Relaxed point defects in BaSiO3 (P212121)

Each is one defect in a periodic cell, named by the atoms that it adds and removes. Nearby atoms may have rearranged, and its site needn't be the most stable one. Unless it was free, the lattice is the bulk crystal's, which may come from another functional.

Sb in place of one Si atom (Ba16O48SbSi15, charge -2, atomic moments summing to 0.5 μB), loosely relaxed in r2SCAN:
80
Lattice="9.1779 -5.6175 0 -9.1779 -5.6175 0 0 0 -12.4751" pbc="T T T"
O -3.078 -7.096 -11.92
O 1.497 -1.653 -11.922
O 6.172 -7.251 -11.849
Si -1.41 -7.158 -11.632
O 1.518 -7.471 -11.516
Si -6.088 -7.273 -11.481
Si -1.399 -1.615 -11.466
O -1.159 -8.738 -11.426
Si 3.109 -7.406 -11.207
O -1.06 -3.086 -10.933
Ba -3.496 -4.453 -10.764
Ba 5.671 -4.452 -10.832
Ba 1.082 -10.017 -10.666
O 3.388 -3.041 -10.737
O -5.781 -6.02 -10.531
Ba 1.087 -4.678 -10.474
O -1.187 -6.207 -10.35
O 3.516 -6.058 -10.411
O 8.03 -6.05 -10.412
O 3.5 -8.705 -10.339
O -3.304 -9.079 -8.373
O -3.366 -3.408 -8.352
O 1.007 -9.004 -8.191
Ba -5.647 -7.415 -8.24
O 1.121 -3.288 -8.204
Ba -1.069 -1.743 -8.104
Ba 3.57 -7.382 -8.048
Ba -1.086 -7.343 -8.022
O 1.226 -5.942 -7.638
O -7.909 -6.02 -7.455
O -3.509 -6.028 -7.474
O 5.728 -6.025 -7.355
Si -3.126 -4.493 -7.213
Si 6.107 -4.483 -7.169
Si 1.451 -10.085 -7.111
Si 1.458 -4.435 -7.149
O -1.495 -4.471 -6.874
O 3.074 -4.257 -6.791
O -6.118 -4.203 -6.785
O -1.464 -10.077 -6.744
O -3.794 -3.981 -5.777
O 5.411 -3.863 -5.789
O 0.738 -4.182 -5.673
O 0.798 -9.78 -5.603
Si -0.898 -3.96 -5.402
Si -0.828 -9.592 -5.284
Si -5.387 -4.006 -5.313
Si 3.821 -3.997 -5.339
O -1.099 -2.371 -5.268
O -1.11 -8.027 -5.094
O 3.488 -8.198 -4.66
O 3.421 -2.588 -4.695
Ba -3.376 -6.74 -4.48
Ba 1.232 -6.719 -4.525
Ba 1.196 -1.154 -4.547
Ba 5.848 -6.758 -4.407
O 3.651 -5.234 -4.354
O -5.666 -5.237 -4.331
O -1.465 -4.887 -4.249
O 7.98 -4.972 -4.09
O 0.895 -5.06 -2.66
O 1.018 -7.921 -2.166
O -3.408 -7.794 -2.073
Ba 3.282 -3.766 -2.108
O 1.138 -2.041 -2.115
Ba -5.93 -3.809 -2.038
O -3.45 -2.184 -2.021
Ba -1.261 -3.963 -1.789
Ba -1.122 -9.308 -1.699
O -3.688 -5.208 -1.217
Sb 1.318 -6.246 -1.106
O 5.33 -5.309 -0.992
O -8.031 -5.156 -1.038
Si -3.806 -6.774 -0.898
Si 0.832 -1.101 -0.865
Si 5.316 -6.897 -0.761
O -0.811 -6.564 -0.563
O -5.379 -7.15 -0.499
O -0.776 -1.288 -0.496
O 3.878 -7.522 -0.212

Sb in place of one Si atom (Ba16O48SbSi15, atomic moments summing to 0.7 μB), loosely relaxed in r2SCAN:
80
Lattice="9.1779 -5.6175 0 -9.1779 -5.6175 0 0 0 -12.4751" pbc="T T T"
O 1.49 -7.308 -11.866
O -3.092 -7.178 -11.924
O 6.033 -7.157 -11.942
O 1.476 -1.598 -11.9
Si -1.445 -7.273 -11.618
Si -6.079 -7.27 -11.531
Si 3.108 -7.316 -11.459
Si -1.537 -1.641 -11.515
O -1.167 -8.817 -11.292
O 3.441 -3.182 -11.237
O -1.245 -3.158 -11.113
O 3.463 -8.803 -10.998
Ba 1.051 -10.163 -10.66
Ba 5.633 -4.509 -10.714
Ba -3.499 -4.601 -10.624
Ba 1.05 -4.522 -10.623
O -1.129 -6.217 -10.459
O -5.791 -6.213 -10.365
O 3.406 -6.155 -10.405
O 7.943 -6.158 -10.394
O -3.405 -9.052 -8.307
O 1.202 -9.02 -8.271
O -3.374 -3.418 -8.255
O 1.174 -3.355 -8.255
Ba -1.05 -7.404 -8.094
Ba 3.56 -7.424 -8.087
Ba -1.087 -1.755 -8.051
Ba -5.635 -7.36 -8.019
O -8.028 -6.036 -7.504
O -3.356 -6.043 -7.54
O 1.2 -5.99 -7.486
O 5.728 -6.043 -7.43
Si 1.488 -10.13 -7.158
Si 6.063 -4.503 -7.152
Si -3.063 -4.52 -7.141
Si 1.493 -4.451 -7.139
O -1.485 -10.067 -6.798
O -6.065 -4.49 -6.778
O 3.11 -4.326 -6.764
O -1.455 -4.413 -6.731
O 0.81 -9.706 -5.695
O -3.76 -4.174 -5.673
O 0.829 -4.059 -5.661
O 5.405 -4.037 -5.689
Si -0.821 -9.575 -5.352
Si -5.38 -3.992 -5.342
Si -0.786 -3.985 -5.267
Si 3.785 -3.955 -5.292
O -1.12 -8.011 -5.166
O 3.533 -8.04 -5.168
O -1.123 -2.456 -4.92
O 3.487 -2.431 -4.892
Ba 1.263 -6.803 -4.709
Ba -3.305 -6.714 -4.455
Ba 5.806 -6.675 -4.488
Ba 1.217 -1.062 -4.516
O 3.476 -5.055 -4.17
O 8.03 -4.969 -4.157
O -1.059 -5.06 -4.111
O -5.723 -4.982 -4.133
O 1.034 -8.172 -2.372
O -3.51 -7.771 -2.063
O 5.649 -7.774 -2.092
O 1.12 -2.009 -2.105
Ba 3.326 -3.696 -1.863
Ba -1.315 -3.744 -1.813
Ba -1.29 -9.535 -1.73
Ba -5.838 -3.978 -1.732
Sb 1.014 -6.609 -1.182
O -3.457 -5.169 -1.177
O 5.554 -5.187 -1.194
O -8.112 -5.128 -0.985
Si -3.771 -6.713 -0.889
Si 5.321 -6.744 -0.912
O 1.021 -4.689 -0.781
Si 0.789 -1.082 -0.847
O -0.867 -6.861 -0.656
O 3.714 -6.982 -0.511
O -5.401 -6.781 -0.505
O -0.835 -1.257 -0.506

Co in place of one Si atom (Ba16CoO48Si15, charge -1, atomic moments summing to 3.8 μB), loosely relaxed in r2SCAN:
80
Lattice="9.1779 -5.6175 0 -9.1779 -5.6175 0 0 0 -12.4751" pbc="T T T"
O -3.177 -7.212 -11.897
O 6.066 -7.194 -11.939
O 1.452 -1.587 -11.932
O 1.482 -7.275 -11.726
Si -1.509 -7.265 -11.615
Si -6.116 -7.29 -11.532
Si 3.104 -7.313 -11.503
Si -1.498 -1.673 -11.543
O 3.496 -8.857 -11.258
O -1.204 -8.823 -11.34
O 3.382 -3.203 -11.186
O -1.202 -3.195 -11.137
Ba 1.062 -10.079 -10.78
Ba 1.054 -4.659 -10.717
Ba -3.528 -4.594 -10.672
Ba 5.656 -4.541 -10.746
O -1.227 -6.251 -10.397
O 3.503 -6.251 -10.359
O -5.819 -6.212 -10.386
O 7.992 -6.18 -10.431
O -3.41 -9.088 -8.322
O 1.188 -9.076 -8.331
O -3.388 -3.439 -8.298
O 1.199 -3.44 -8.312
Ba -5.649 -7.416 -8.053
Ba -1.056 -7.405 -8.065
Ba -1.033 -1.792 -8.086
Ba 3.572 -7.388 -8.016
O -3.403 -6.054 -7.478
O 1.188 -6.052 -7.485
O -7.987 -6.052 -7.398
O 5.811 -6.066 -7.414
Si 1.499 -10.116 -7.158
Si -3.086 -4.517 -7.157
Si 1.497 -4.512 -7.167
Si 6.094 -4.512 -7.152
O -1.466 -9.989 -6.782
O -6.058 -4.385 -6.784
O -1.466 -4.436 -6.776
O 3.118 -4.431 -6.777
O 0.826 -9.63 -5.708
O -3.757 -4.094 -5.694
O 0.824 -4.086 -5.703
O 5.413 -4.063 -5.697
Si -0.795 -9.541 -5.327
Si -5.376 -3.94 -5.33
Si -0.795 -3.942 -5.329
Si 3.791 -3.95 -5.329
O 3.533 -7.999 -5.073
O -1.089 -2.382 -5.112
O 3.485 -2.397 -5.075
O -1.118 -7.997 -5.041
Ba 1.269 -6.71 -4.551
Ba -3.357 -6.661 -4.456
Ba 1.24 -1.037 -4.48
Ba 5.868 -6.666 -4.423
O -5.707 -4.978 -4.158
O 8.082 -4.975 -4.161
O -1.112 -4.96 -4.136
O 3.48 -4.984 -4.15
O 1.155 -7.925 -2.286
O -3.514 -7.765 -2.077
O -3.524 -2.2 -2.072
O 1.139 -2.127 -2.117
Ba -1.207 -9.372 -1.775
Ba -5.852 -3.855 -1.753
Ba 3.379 -3.811 -1.782
Ba -1.243 -3.955 -1.69
O 5.699 -5.214 -1.225
O -8.125 -5.187 -1.145
O -3.537 -5.183 -1.148
Co 0.928 -6.691 -1.029
O 1.174 -4.936 -1.024
Si 5.368 -6.753 -0.91
Si -3.816 -6.739 -0.882
Si 0.786 -1.135 -0.914
O -0.968 -6.758 -0.597
O -5.442 -6.866 -0.521
O 3.747 -6.839 -0.511
O -0.825 -1.331 -0.55

Co in place of one Si atom (Ba16CoO48Si15, charge +1, atomic moments summing to 3.7 μB), loosely relaxed in r2SCAN:
80
Lattice="9.1779 -5.6175 0 -9.1779 -5.6175 0 0 0 -12.4751" pbc="T T T"
O 6.039 -7.219 -11.954
O -3.098 -7.17 -11.898
O 1.472 -1.464 -11.93
O 1.477 -7.109 -11.847
Si -6.092 -7.309 -11.58
Si -1.517 -1.669 -11.56
O -1.078 -8.788 -11.526
Si 3.118 -7.319 -11.542
Si -1.471 -7.238 -11.547
O 3.323 -3.265 -11.363
O 3.358 -8.881 -11.287
O -1.174 -3.207 -11.268
Ba -3.539 -4.558 -10.671
Ba 5.626 -4.526 -10.732
Ba 1.027 -10.213 -10.595
Ba 1.018 -4.563 -10.585
O -5.729 -6.295 -10.397
O 3.453 -6.266 -10.387
O 7.933 -6.215 -10.401
O -1.188 -6.298 -10.285
O -3.383 -9.048 -8.359
O 1.206 -8.992 -8.262
O -3.413 -3.435 -8.307
O 1.158 -3.398 -8.289
Ba 3.551 -7.378 -7.988
Ba -5.619 -7.323 -7.997
Ba -1.077 -1.716 -7.997
Ba -1.031 -7.339 -7.908
O -7.993 -6.007 -7.574
O -3.373 -6.029 -7.381
O 1.246 -5.985 -7.388
O 5.749 -6.003 -7.368
Si 1.5 -10.114 -7.156
Si 6.081 -4.448 -7.155
Si -3.085 -4.471 -7.13
Si 1.505 -4.425 -7.112
O -1.473 -9.972 -6.786
O -6.057 -4.44 -6.769
O -1.462 -4.332 -6.772
O 3.117 -4.235 -6.753
O 0.821 -9.753 -5.682
O -3.765 -4.015 -5.682
O 0.824 -4.015 -5.654
O 5.419 -3.911 -5.72
Si -0.796 -9.587 -5.313
Si -5.391 -3.967 -5.315
Si -0.801 -3.927 -5.296
Si 3.815 -3.923 -5.278
O -1.045 -8.033 -5.001
O 3.441 -8.046 -5.04
O -1.1 -2.393 -4.955
O 3.48 -2.449 -4.756
Ba 1.267 -6.651 -4.496
Ba 5.805 -6.702 -4.495
Ba -3.323 -6.693 -4.446
Ba 1.235 -1.052 -4.339
O 3.556 -5.092 -4.218
O -5.667 -5.031 -4.153
O -1.132 -5.02 -4.177
O 8.024 -5.03 -4.173
O 1.129 -7.999 -2.059
O -3.511 -2.208 -2.09
O -3.409 -7.816 -2.033
O 1.069 -2.367 -1.974
O 1.122 -5.374 -1.911
Ba 3.437 -3.787 -1.918
Ba -1.284 -9.598 -1.773
Ba -5.772 -3.969 -1.759
Ba -1.327 -3.832 -1.836
O -8.069 -5.323 -1.467
O -3.488 -5.205 -1.191
O 5.65 -5.223 -1.215
Co 0.821 -6.738 -0.997
Si -3.763 -6.752 -0.891
Si 5.351 -6.772 -0.93
Si 0.784 -1.178 -0.937
O -5.391 -6.866 -0.555
O 3.73 -6.885 -0.551
O -0.835 -1.193 -0.535
O -0.855 -6.419 -0.426

Co in place of one Si atom (Ba16CoO48Si15, charge +3, atomic moments summing to 1.8 μB), relaxed in r2SCAN:
80
Lattice="9.1779 -5.6175 0 -9.1779 -5.6175 0 0 0 -12.4751" pbc="T T T"
O 6.001 -7.222 -11.965
O -3.048 -7.157 -11.934
O 1.391 -7.185 -11.864
O 1.494 -1.501 -11.933
Si -6.057 -7.281 -11.597
Si -1.55 -1.682 -11.588
Si -1.445 -7.301 -11.524
Si 3.077 -7.317 -11.55
O -1.208 -3.23 -11.354
O 3.403 -3.227 -11.39
O -1.135 -8.851 -11.314
O 3.306 -8.864 -11.236
Ba -3.53 -4.555 -10.695
Ba 5.613 -4.56 -10.702
Ba 1.05 -4.47 -10.682
Ba 1.018 -10.288 -10.544
O -5.72 -6.277 -10.398
O 7.908 -6.27 -10.396
O -1.114 -6.241 -10.384
O 3.344 -6.229 -10.417
O -3.371 -9.024 -8.329
O -3.412 -3.441 -8.304
O 1.16 -3.403 -8.332
O 1.214 -8.977 -8.244
Ba 3.523 -7.39 -8.033
Ba -5.612 -7.307 -8.007
Ba -1.008 -7.331 -7.977
Ba -1.076 -1.736 -8.011
O -8.006 -5.994 -7.622
O -3.343 -6.027 -7.38
O 5.724 -5.993 -7.433
O 1.24 -5.969 -7.337
Si 1.507 -10.118 -7.157
Si 6.081 -4.455 -7.151
Si -3.067 -4.469 -7.126
Si 1.511 -4.399 -7.132
O -1.473 -10.038 -6.784
O -6.05 -4.48 -6.774
O -1.456 -4.295 -6.751
O 3.124 -4.205 -6.776
O 0.827 -9.776 -5.679
O -3.761 -4.029 -5.677
O 5.424 -3.963 -5.701
O 0.839 -3.924 -5.682
Si -0.792 -9.599 -5.331
Si -5.386 -3.985 -5.333
Si -0.775 -3.934 -5.28
Si 3.811 -3.925 -5.296
O 3.443 -8.058 -5.078
O -1.048 -8.034 -5.086
O -1.127 -2.444 -4.81
O 3.509 -2.448 -4.752
Ba 1.267 -6.662 -4.601
Ba 5.802 -6.69 -4.486
Ba -3.283 -6.692 -4.437
Ba 1.243 -1.06 -4.365
O -1.026 -5.077 -4.184
O 3.508 -5.085 -4.228
O -5.667 -5.023 -4.148
O 8.02 -4.995 -4.148
O 1.094 -7.886 -2.1
O -3.555 -2.194 -2.107
O -3.432 -7.841 -2.047
O 1.076 -2.299 -2.004
Ba -1.344 -3.737 -1.9
Ba 3.452 -3.731 -1.905
Ba -1.307 -9.614 -1.717
Ba -5.747 -3.998 -1.729
O -8.067 -5.27 -1.377
O -3.412 -5.217 -1.269
O 1.148 -5.191 -1.298
O 5.602 -5.224 -1.205
Co 0.831 -6.752 -0.956
Si 5.303 -6.773 -0.934
Si -3.729 -6.745 -0.92
Si 0.783 -1.153 -0.919
O 3.675 -6.915 -0.561
O -5.357 -6.783 -0.553
O -0.851 -6.802 -0.582
O -0.842 -1.168 -0.536

Co in place of one Si atom (Ba16CoO48Si15, charge -3, atomic moments summing to 2.1 μB), loosely relaxed in r2SCAN:
80
Lattice="9.1779 -5.6175 0 -9.1779 -5.6175 0 0 0 -12.4751" pbc="T T T"
O 6.105 -7.271 -11.96
O -3.203 -7.253 -11.871
O 1.464 -1.661 -11.917
Si -1.512 -7.209 -11.622
Si -6.123 -7.309 -11.474
Si -1.474 -1.683 -11.517
O 1.522 -7.295 -11.414
Si 3.127 -7.305 -11.44
O 3.564 -8.864 -11.34
O -1.18 -8.764 -11.332
O -1.201 -3.118 -10.861
O 3.396 -3.139 -10.879
Ba 1.102 -9.963 -10.816
Ba 5.689 -4.501 -10.819
Ba 1.023 -4.746 -10.711
Ba -3.52 -4.566 -10.722
O 7.996 -6.084 -10.511
O -1.317 -6.231 -10.35
O -5.844 -6.122 -10.429
O 3.72 -6.299 -10.312
O -3.374 -9.127 -8.346
O 1.189 -9.071 -8.299
O -3.457 -3.462 -8.299
O 1.199 -3.374 -8.269
Ba -5.649 -7.469 -8.169
Ba -1.035 -1.824 -8.195
Ba -1.044 -7.423 -8.099
Ba 3.555 -7.372 -7.999
O 1.159 -6.02 -7.561
O -3.407 -6.088 -7.49
O -7.984 -6.066 -7.431
O 5.82 -6.097 -7.387
Si 1.5 -10.139 -7.157
Si -3.106 -4.545 -7.182
Si 1.478 -4.5 -7.179
Si 6.112 -4.542 -7.167
O -1.451 -10.03 -6.792
O 3.106 -4.461 -6.797
O -6.062 -4.402 -6.773
O -1.48 -4.412 -6.842
O 0.822 -9.672 -5.701
O -3.755 -4.142 -5.703
O 0.798 -4.103 -5.709
O 5.42 -4.044 -5.735
Si -0.83 -3.928 -5.381
Si 3.797 -3.943 -5.372
Si -0.799 -9.545 -5.337
Si -5.365 -3.954 -5.328
O -1.097 -2.359 -5.182
O 3.476 -2.386 -5.166
O -1.138 -7.997 -5.114
O 3.575 -8.008 -5.088
Ba -3.37 -6.682 -4.457
Ba 1.262 -6.726 -4.537
Ba 1.243 -1.05 -4.52
Ba 5.878 -6.638 -4.39
O -5.705 -4.985 -4.155
O 3.516 -4.971 -4.19
O 8.062 -4.953 -4.155
O -1.219 -4.932 -4.207
O 1.151 -8.018 -2.39
O 1.19 -2.06 -2.17
O -3.494 -7.755 -2.093
O 5.589 -7.797 -2.083
Ba -1.09 -9.196 -1.768
Ba -1.202 -4.135 -1.671
Ba 3.228 -3.973 -1.748
Ba -5.921 -3.767 -1.74
Co 1.008 -6.465 -1.442
O 5.766 -5.221 -1.189
O -3.639 -5.213 -1.1
O -8.167 -5.217 -1.049
Si -3.841 -6.786 -0.862
Si 5.375 -6.75 -0.886
Si 0.8 -1.185 -0.89
O 1.095 -4.731 -0.764
O -1.018 -6.642 -0.563
O -5.447 -7.051 -0.494
O -0.79 -1.513 -0.543
O 3.768 -6.773 -0.442

Co in place of one Si atom (Ba16CoO48Si15, charge -2, atomic moments summing to 2.9 μB), relaxed in r2SCAN:
80
Lattice="9.1779 -5.6175 0 -9.1779 -5.6175 0 0 0 -12.4751" pbc="T T T"
O -3.205 -7.229 -11.877
O 6.074 -7.207 -11.943
O 1.452 -1.626 -11.929
O 1.502 -7.295 -11.643
Si -1.524 -7.247 -11.632
Si -6.122 -7.286 -11.51
Si 3.117 -7.302 -11.472
Si -1.496 -1.673 -11.532
O -1.2 -8.799 -11.334
O 3.537 -8.836 -11.206
O 3.402 -3.165 -11.064
O -1.21 -3.164 -11.024
Ba 1.078 -10.03 -10.801
Ba 1.06 -4.673 -10.761
Ba 5.673 -4.517 -10.783
Ba -3.522 -4.591 -10.681
O 7.994 -6.14 -10.458
O -5.847 -6.164 -10.399
O -1.258 -6.243 -10.398
O 3.56 -6.229 -10.351
O -3.403 -9.101 -8.33
O 1.189 -9.073 -8.327
O -3.392 -3.441 -8.287
O 1.203 -3.427 -8.296
Ba -5.651 -7.447 -8.116
Ba -1.046 -7.399 -8.093
Ba -1.03 -1.819 -8.14
Ba 3.572 -7.379 -8.03
O -3.412 -6.068 -7.504
O 1.183 -6.054 -7.512
O -7.987 -6.058 -7.413
O 5.824 -6.081 -7.417
Si 1.5 -10.123 -7.167
Si -3.087 -4.536 -7.166
Si 1.495 -4.522 -7.172
Si 6.103 -4.527 -7.164
O -1.458 -9.995 -6.8
O -1.467 -4.459 -6.789
O -6.058 -4.393 -6.79
O 3.118 -4.448 -6.786
O 0.826 -9.636 -5.719
O -3.754 -4.128 -5.697
O 0.822 -4.094 -5.707
O 5.418 -4.071 -5.713
Si -0.795 -9.538 -5.342
Si -5.371 -3.945 -5.339
Si -0.798 -3.946 -5.346
Si 3.796 -3.949 -5.346
O -1.092 -2.382 -5.156
O -1.132 -7.995 -5.078
O 3.564 -7.997 -5.11
O 3.489 -2.39 -5.126
Ba 1.276 -6.728 -4.479
Ba 1.239 -1.041 -4.512
Ba -3.36 -6.669 -4.45
Ba 5.883 -6.656 -4.408
O -5.712 -4.974 -4.164
O 3.491 -4.97 -4.158
O 8.081 -4.973 -4.178
O -1.132 -4.949 -4.147
O 1.149 -8.008 -2.371
O 1.152 -2.063 -2.152
O -3.525 -7.742 -2.084
O -3.544 -2.185 -2.081
Ba -1.143 -9.28 -1.802
Ba -5.92 -3.801 -1.752
Ba 3.292 -3.867 -1.75
Ba -1.189 -4.054 -1.646
O 5.71 -5.207 -1.21
O -8.153 -5.185 -1.07
O -3.571 -5.178 -1.105
Co 0.958 -6.723 -1.001
Si -3.828 -6.741 -0.869
Si 5.37 -6.747 -0.906
O 1.151 -4.84 -0.919
Si 0.782 -1.143 -0.9
O -1.014 -6.737 -0.607
O -5.453 -6.913 -0.512
O 3.753 -6.835 -0.489
O -0.82 -1.405 -0.549

Co in place of one Si atom (Ba16CoO48Si15, atomic moments summing to 4.7 μB), loosely relaxed in r2SCAN:
80
Lattice="9.1779 -5.6175 0 -9.1779 -5.6175 0 0 0 -12.4751" pbc="T T T"
O -3.172 -7.238 -11.9
O 6.053 -7.182 -11.941
O 1.456 -1.561 -11.932
O 1.49 -7.234 -11.764
Si -6.101 -7.306 -11.566
Si -1.532 -7.306 -11.568
Si -1.505 -1.675 -11.566
Si 3.126 -7.325 -11.495
O -1.197 -8.842 -11.253
O -1.192 -3.225 -11.295
O 3.376 -3.245 -11.329
O 3.451 -8.872 -11.224
Ba 1.061 -10.171 -10.696
Ba -3.523 -4.595 -10.671
Ba 1.056 -4.59 -10.71
Ba 5.629 -4.561 -10.705
O -5.782 -6.278 -10.382
O 3.484 -6.253 -10.359
O -1.207 -6.236 -10.421
O 7.981 -6.248 -10.395
O -3.398 -9.058 -8.323
O 1.199 -9.057 -8.308
O -3.394 -3.428 -8.304
O 1.186 -3.443 -8.341
Ba -5.636 -7.37 -8.003
Ba -1.036 -7.385 -8.038
Ba 3.553 -7.388 -7.993
Ba -1.046 -1.757 -8.015
O -3.377 -6.036 -7.462
O -7.988 -6.042 -7.432
O 1.202 -6.031 -7.427
O 5.787 -6.034 -7.412
Si -3.078 -4.492 -7.152
Si 1.501 -4.478 -7.164
Si 1.504 -10.114 -7.147
Si 6.091 -4.483 -7.15
O -1.465 -9.992 -6.782
O -6.052 -4.411 -6.77
O -1.461 -4.374 -6.775
O 3.121 -4.352 -6.785
O 0.829 -9.662 -5.692
O -3.755 -4.069 -5.691
O 0.83 -4.017 -5.708
O 5.417 -4.016 -5.698
Si -0.793 -9.538 -5.326
Si -5.375 -3.942 -5.32
Si -0.788 -3.924 -5.318
Si 3.795 -3.929 -5.323
O -1.088 -7.985 -5.065
O 3.508 -8.005 -5.071
O -1.102 -2.382 -5.022
O 3.49 -2.391 -4.991
Ba -3.325 -6.667 -4.465
Ba 1.268 -6.656 -4.543
Ba 5.834 -6.656 -4.452
Ba 1.242 -1.033 -4.465
O -1.085 -4.984 -4.156
O 3.491 -5.003 -4.176
O 8.06 -4.961 -4.155
O -5.684 -4.983 -4.145
O 1.169 -7.918 -2.233
O -3.505 -7.79 -2.073
O -3.511 -2.2 -2.077
O 1.103 -2.149 -2.086
Ba -1.27 -9.491 -1.756
Ba -1.273 -3.839 -1.783
Ba 3.38 -3.784 -1.833
Ba -5.794 -3.912 -1.742
O 1.139 -5.103 -1.285
O -8.089 -5.176 -1.181
O -3.466 -5.202 -1.157
O 5.649 -5.215 -1.236
Co 0.837 -6.788 -0.949
Si 5.354 -6.758 -0.916
Si -3.796 -6.748 -0.892
Si 0.786 -1.11 -0.912
O -0.961 -6.877 -0.593
O 3.739 -6.884 -0.514
O -5.428 -6.82 -0.541
O -0.837 -1.215 -0.548

Co in place of one Si atom (Ba16CoO48Si15, charge +2, atomic moments summing to 0.9 μB), loosely relaxed in r2SCAN:
80
Lattice="9.1779 -5.6175 0 -9.1779 -5.6175 0 0 0 -12.4751" pbc="T T T"
O 6.02 -7.246 -11.971
O -3.045 -7.225 -11.931
O 1.409 -7.129 -11.853
O 1.515 -1.393 -11.939
Si -6.049 -7.274 -11.601
Si -1.532 -1.681 -11.578
Si -1.433 -7.321 -11.533
Si 3.083 -7.32 -11.544
O -1.167 -3.228 -11.375
O 3.348 -3.231 -11.391
O -1.096 -8.864 -11.31
O 3.297 -8.873 -11.244
Ba -3.507 -4.553 -10.685
Ba 5.612 -4.544 -10.714
Ba 1.045 -4.489 -10.64
Ba 1.023 -10.286 -10.459
O -5.666 -6.273 -10.414
O 7.894 -6.275 -10.374
O -1.128 -6.249 -10.396
O 3.389 -6.242 -10.411
O -3.395 -9.017 -8.358
O -3.406 -3.417 -8.314
O 1.145 -3.354 -8.302
O 1.238 -8.879 -8.162
Ba 3.538 -7.362 -8.008
Ba -5.594 -7.279 -8.029
Ba -1.005 -7.3 -7.971
Ba -1.086 -1.691 -7.988
O -7.997 -5.914 -7.827
O -3.333 -6.005 -7.378
O 5.707 -5.969 -7.361
O 1.258 -5.931 -7.348
Si 1.509 -10.11 -7.175
Si 6.057 -4.416 -7.154
Si -3.072 -4.442 -7.13
Si 1.505 -4.362 -7.114
O -1.49 -9.995 -6.808
O -6.061 -4.535 -6.749
O -1.461 -4.26 -6.746
O 3.112 -4.133 -6.749
O 0.8 -9.913 -5.692
O -3.773 -3.993 -5.689
O 0.828 -3.93 -5.655
O 5.415 -3.865 -5.715
Si -0.798 -9.605 -5.347
Si -5.395 -3.987 -5.32
Si -0.788 -3.907 -5.267
Si 3.811 -3.887 -5.267
O 3.392 -8.07 -5.089
O -0.977 -8.028 -5.104
O -1.118 -2.408 -4.815
O 3.49 -2.443 -4.659
Ba -3.282 -6.704 -4.459
Ba 5.771 -6.698 -4.492
Ba 1.273 -6.617 -4.531
O -1.071 -5.053 -4.183
O 3.538 -5.094 -4.248
O 7.953 -4.976 -4.164
Ba 1.253 -1.051 -4.238
O -5.637 -5.025 -4.128
O 1.095 -7.969 -2.082
O -3.399 -7.826 -2.065
O -3.543 -2.202 -2.108
Ba -1.334 -3.778 -1.876
Ba 3.461 -3.755 -1.917
O 1.057 -2.412 -1.918
Ba -1.293 -9.627 -1.731
Ba -5.757 -4.016 -1.729
O -8.058 -5.365 -1.579
O 1.146 -5.259 -1.449
O -3.412 -5.215 -1.181
O 5.61 -5.228 -1.184
Co 0.84 -6.789 -0.971
Si -3.711 -6.764 -0.912
Si 5.319 -6.782 -0.933
Si 0.789 -1.175 -0.935
O 3.694 -6.934 -0.557
O -5.344 -6.826 -0.571
O -0.85 -6.816 -0.59
O -0.825 -1.121 -0.512

Fe in place of one Si atom (Ba16FeO48Si15, charge -2, atomic moments summing to 3.8 μB), loosely relaxed in r2SCAN:
80
Lattice="9.1779 -5.6175 0 -9.1779 -5.6175 0 0 0 -12.4751" pbc="T T T"
O -3.197 -7.233 -11.872
O 6.082 -7.227 -11.95
O 1.457 -1.635 -11.921
O 1.492 -7.28 -11.675
Si -1.511 -7.235 -11.635
Si -6.124 -7.28 -11.487
Si 3.102 -7.296 -11.495
Si -1.49 -1.674 -11.523
O -1.2 -8.789 -11.329
O 3.531 -8.835 -11.261
O -1.207 -3.148 -10.97
O 3.401 -3.139 -10.982
Ba 1.075 -10.014 -10.794
Ba 5.668 -4.516 -10.768
Ba 1.055 -4.69 -10.71
Ba -3.521 -4.577 -10.678
O 7.991 -6.114 -10.479
O -1.258 -6.23 -10.398
O 3.558 -6.24 -10.359
O -5.848 -6.127 -10.408
O -3.404 -9.103 -8.328
O 1.188 -9.065 -8.326
O -3.404 -3.444 -8.288
O 1.199 -3.409 -8.269
Ba -1.029 -1.818 -8.154
Ba -5.661 -7.456 -8.128
Ba -1.056 -7.406 -8.104
Ba 3.569 -7.374 -8.034
O -3.418 -6.07 -7.502
O 1.174 -6.048 -7.541
O -7.988 -6.054 -7.419
O 5.823 -6.086 -7.419
Si 1.499 -10.121 -7.17
Si -3.092 -4.538 -7.168
Si 1.49 -4.524 -7.167
Si 6.099 -4.531 -7.163
O -1.463 -10 -6.796
O -1.472 -4.46 -6.791
O 3.112 -4.474 -6.777
O -6.06 -4.386 -6.79
O 0.823 -9.638 -5.719
O -3.756 -4.127 -5.698
O 0.816 -4.132 -5.694
O 5.414 -4.076 -5.711
Si -0.798 -9.542 -5.34
Si -0.805 -3.952 -5.346
Si 3.792 -3.96 -5.344
Si -5.373 -3.945 -5.338
O -1.083 -2.383 -5.164
O -1.134 -7.997 -5.077
O 3.56 -7.998 -5.1
O 3.484 -2.401 -5.127
Ba 1.272 -6.755 -4.521
Ba -3.36 -6.674 -4.453
Ba 1.243 -1.044 -4.519
Ba 5.879 -6.667 -4.419
O -5.712 -4.981 -4.168
O 8.078 -4.976 -4.176
O 3.491 -4.977 -4.149
O -1.155 -4.943 -4.142
O 1.155 -8.017 -2.372
O 1.171 -2.075 -2.153
O -3.528 -7.75 -2.076
O -3.535 -2.192 -2.082
Ba -1.142 -9.278 -1.798
Ba 3.311 -3.864 -1.766
Ba -5.912 -3.81 -1.764
Ba -1.203 -4.069 -1.644
O 5.738 -5.213 -1.204
Fe 1.012 -6.618 -1.135
O -8.159 -5.201 -1.068
O -3.594 -5.182 -1.096
Si -3.828 -6.75 -0.858
Si 5.38 -6.751 -0.909
Si 0.791 -1.163 -0.897
O 1.168 -4.775 -0.839
O -1.014 -6.725 -0.611
O -5.449 -6.945 -0.494
O 3.762 -6.813 -0.502
O -0.809 -1.443 -0.544
